Relaxed structures: monolayer GaSe on W(100)

The learned potential PET-MAD placed the sheet on the contact. DFT then relaxed the sheet and the contact's outer planes.

The sheet on a slab of the contact (Ga10Se10W36), relaxed in r2SCAN+rVV10:
56
Lattice="0 6.4956 0 -9.3756 -3.2478 0 0 0 28.9916" pbc="T T F"
W -7.813 -1.624 7.098
W -4.688 -1.624 7.098
W -7.813 1.624 7.098
W -4.688 1.624 7.098
W -1.563 1.624 7.098
W -1.563 4.872 7.098
W -6.25 0 8.465
W -3.125 0 8.465
W 0 0 8.465
W -6.25 3.248 8.465
W -3.125 3.248 8.465
W 0 3.248 8.465
W -7.813 -1.624 10.103
W -4.688 -1.624 10.103
W -7.813 1.624 10.103
W -4.688 1.624 10.103
W -1.563 1.624 10.103
W -1.563 4.872 10.103
W -6.25 0 11.612
W -3.125 0 11.612
W 0 0 11.612
W -6.25 3.248 11.612
W -3.125 3.248 11.612
W 0 3.248 11.612
W -7.839 -1.634 13.226
W -4.724 -1.623 13.234
W -7.772 1.624 13.23
W -4.666 1.616 13.227
W -1.564 1.632 13.201
W -1.563 4.865 13.237
W -9.331 0.012 14.671
W -6.27 0.002 14.701
W -3.115 0.003 14.683
W -3.173 3.235 14.683
W -6.23 3.271 14.704
W -0.012 6.476 14.668
Se -1.54 1.681 16.018
Se -7.082 -1.73 16.719
Se -5.348 1.508 16.682
Se -9.163 1.609 16.735
Se -3.288 4.844 16.741
Ga -5.201 -0.885 18.083
Ga -7.23 2.346 18.078
Ga -9.321 -1.878 18.35
Ga -1.531 5.681 18.325
Ga -3.078 1.364 18.354
Ga -9.003 -0.587 20.452
Ga -7.177 2.555 20.549
Ga -3.398 2.66 20.451
Ga -5.234 -0.692 20.55
Ga -1.515 5.717 20.736
Se -7.142 -1.769 21.637
Se -5.264 1.481 21.631
Se -1.515 1.503 21.651
Se -8.953 1.461 21.828
Se -3.455 4.709 21.825

The sheet on a slab of the contact (Ga10Se10W42), relaxed in r2SCAN+rVV10:
62
Lattice="0 6.4956 0 -9.3756 -3.2478 0 0 0 30.5868" pbc="T T F"
W -6.25 0 7.023
W -3.125 0 7.023
W 0 0 7.023
W -6.25 3.248 7.023
W -3.125 3.248 7.023
W 0 3.248 7.023
W -7.813 -1.624 8.4
W -4.688 -1.624 8.4
W -7.813 1.624 8.4
W -4.688 1.624 8.4
W -1.563 1.624 8.4
W -1.563 4.872 8.4
W -6.25 0 10.014
W -3.125 0 10.014
W 0 0 10.014
W -6.25 3.248 10.014
W -3.125 3.248 10.014
W 0 3.248 10.014
W -7.813 -1.624 11.568
W -4.688 -1.624 11.568
W -7.813 1.624 11.568
W -4.688 1.624 11.568
W -1.563 1.624 11.568
W -1.563 4.872 11.568
W -6.25 0 13.132
W -3.125 0 13.132
W 0 0 13.132
W -6.25 3.248 13.132
W -3.125 3.248 13.132
W 0 3.248 13.132
W -7.863 -1.629 14.67
W -4.696 -1.62 14.719
W -7.762 1.62 14.652
W -4.69 1.639 14.72
W -1.559 1.617 14.74
W -1.557 4.873 14.719
W -6.302 -0.144 16.196
W -9.309 0.168 16.196
W -9.254 2.994 16.235
W -6.323 3.436 16.22
W -3.158 0.038 16.258
W -3.143 3.214 16.264
Se -1.342 1.615 17.467
Se -4.923 1.649 17.572
Se -6.856 -1.585 18.306
Se -8.701 1.467 18.3
Se -3.097 4.926 18.39
Ga -1.081 5.523 19.809
Ga -5.051 -1.209 19.954
Ga -8.831 -2.265 20.088
Ga -4.798 1.268 20.318
Ga -6.951 2.568 20.288
Ga -1.282 4.896 22.186
Ga -3.276 1.612 22.251
Ga -5.069 -1.658 22.41
Ga -8.751 -1.476 22.377
Ga -6.843 1.593 22.638
Se -1.341 0.586 23.355
Se -3.118 3.78 23.401
Se -8.868 0.635 23.578
Se -4.986 0.466 23.724
Se -6.921 3.841 23.653
